Relaxed structures: I4/mmm Rb2CaH4(001) on P42/mnm TiO2(100)

2 cells of Rb2CaH4(001) on 3 of TiO2(100), with [010] along [010]; the film is strained by +2.9% and −0.5% in the plane and −0.2% along its normal. The learned potential PET-MAD placed the film on the substrate, for up to three pairs of terminations. DFT then relaxed up to 6 Å on each side of the interface, with the rest of the substrate held and the rest of the film rigid, and the same atoms of each slab alone.

The interface (6 Ca, 24 H, 48 O, 12 Rb and 24 Ti atoms), relaxed in r2SCAN+rVV10:
114
Lattice="0 4.5875 0 -8.8722 0 0 0 0 53.76" pbc="T T F"
O -5.917 1.715 6.921
O -2.959 1.715 6.921
O -0.002 1.715 6.921
Ti -7.397 2.211 7.896
Ti -4.44 2.211 7.896
Ti -1.482 2.211 7.896
O -8.87 3.413 8.678
O -5.912 3.413 8.678
O -2.955 3.413 8.678
O -7.392 1.005 9.265
O -4.435 1.005 9.265
O -1.478 1.005 9.265
Ti -5.925 4.555 10.138
Ti -2.967 4.555 10.138
Ti -0.01 4.555 10.138
O -7.394 3.74 11.033
O -4.437 3.74 11.033
O -1.479 3.74 11.033
O -5.914 1.45 11.547
O -2.957 1.45 11.547
O 0.001 1.45 11.547
Ti -7.394 2.294 12.452
Ti -4.436 2.294 12.452
Ti -1.479 2.294 12.452
O -5.915 3.192 13.35
O -2.957 3.192 13.35
O 0 3.192 13.35
O -7.394 0.898 13.847
O -4.436 0.898 13.847
O -1.479 0.898 13.847
Ti -5.915 0 14.745
Ti -2.957 0 14.745
Ti 0 0 14.745
O -7.394 3.689 15.643
O -4.436 3.689 15.643
O -1.479 3.689 15.643
O -5.915 1.396 16.141
O -2.957 1.396 16.141
O 0 1.396 16.141
Ti -7.394 2.294 17.039
Ti -4.436 2.294 17.039
Ti -1.479 2.294 17.039
O -5.915 3.192 17.937
O -2.957 3.192 17.937
O 0 3.192 17.937
O -7.394 0.898 18.435
O -4.436 0.898 18.435
O -1.479 0.898 18.435
Ti -5.915 0 19.333
Ti -2.957 0 19.333
Ti 0 0 19.333
O -7.394 3.734 20.243
O -4.437 3.729 20.24
O -1.478 3.728 20.24
O -8.868 1.438 20.767
O -5.919 1.438 20.767
O -2.957 1.429 20.765
Ti -4.442 2.27 21.638
Ti -1.473 2.27 21.637
Ti -7.393 2.275 21.671
O -5.912 3.309 22.535
O -2.957 3.302 22.502
O -0.003 3.309 22.534
O -7.394 1.108 23.124
O -4.441 1.11 23.113
O -1.474 1.11 23.113
Ti -5.902 4.516 23.914
Ti -2.957 4.519 23.852
Ti -0.014 4.516 23.913
O -7.394 4.001 24.887
O -4.412 3.982 24.867
O -1.503 3.982 24.866
H -5.226 1.177 27.514
H -0.714 1.177 27.516
Rb -2.967 3.417 27.509
Rb -7.406 3.398 27.657
Ca -5.184 1.128 29.808
H -2.968 1.118 29.834
Ca -0.753 1.128 29.808
H -5.186 3.422 29.84
H -0.75 3.422 29.841
H -7.404 1.118 29.873
Rb -7.405 3.421 31.971
Rb -2.969 3.421 31.971
H -5.187 1.127 32.094
H -0.75 1.127 32.094
H -7.405 3.421 34.841
H -2.969 3.421 34.841
Rb -5.187 1.127 34.964
Rb -0.75 1.127 34.964
H -7.405 1.127 37.137
H -2.969 1.127 37.137
Ca -7.405 3.421 37.137
H -5.187 3.421 37.137
Ca -2.969 3.421 37.137
H -0.75 3.421 37.137
Rb -5.187 1.127 39.311
Rb -0.75 1.127 39.311
H -7.405 3.421 39.434
H -2.969 3.421 39.434
H -5.187 1.127 42.18
H -0.75 1.127 42.18
Rb -7.405 3.421 42.303
Rb -2.969 3.421 42.303
H -7.401 1.128 44.447
H -2.965 1.128 44.447
Ca -5.183 1.131 44.474
Ca -0.747 1.131 44.474
H -5.182 3.425 44.458
H -0.746 3.425 44.458
Rb -7.404 3.415 46.649
Rb -2.968 3.415 46.649
H -5.185 1.122 46.757
H -0.749 1.122 46.757

The strained slab of I4/mmm Rb2CaH4(001) alone (6 Ca, 24 H and 12 Rb atoms), relaxed in r2SCAN+rVV10:
42
Lattice="0 4.5875 0 -8.8722 0 0 0 0 33.6" pbc="T T F"
H -5.188 1.097 7.18
H -0.752 1.097 7.18
Rb -7.405 3.396 7.285
Rb -2.969 3.396 7.285
H -7.407 1.103 9.491
Ca -5.187 1.105 9.464
H -2.971 1.103 9.491
Ca -0.751 1.105 9.464
H -5.185 3.4 9.482
H -0.749 3.4 9.482
Rb -7.405 3.398 11.634
Rb -2.969 3.398 11.634
H -5.187 1.104 11.758
H -0.751 1.104 11.758
H -7.405 3.398 14.504
H -2.969 3.398 14.504
Rb -5.187 1.104 14.627
Rb -0.751 1.104 14.627
H -7.405 1.104 16.8
H -2.969 1.104 16.8
Ca -7.405 3.398 16.8
H -5.187 3.398 16.8
Ca -2.969 3.398 16.8
H -0.751 3.398 16.8
Rb -5.187 1.104 18.974
Rb -0.751 1.104 18.974
H -7.405 3.398 19.097
H -2.969 3.398 19.097
H -5.187 1.104 21.843
H -0.751 1.104 21.843
Rb -7.405 3.398 21.966
Rb -2.969 3.398 21.966
H -7.402 1.105 24.11
Ca -5.183 1.108 24.137
H -2.965 1.105 24.11
Ca -0.747 1.108 24.137
H -5.183 3.402 24.121
H -0.746 3.402 24.121
Rb -7.404 3.393 26.312
Rb -2.968 3.393 26.312
H -5.185 1.099 26.42
H -0.749 1.099 26.42
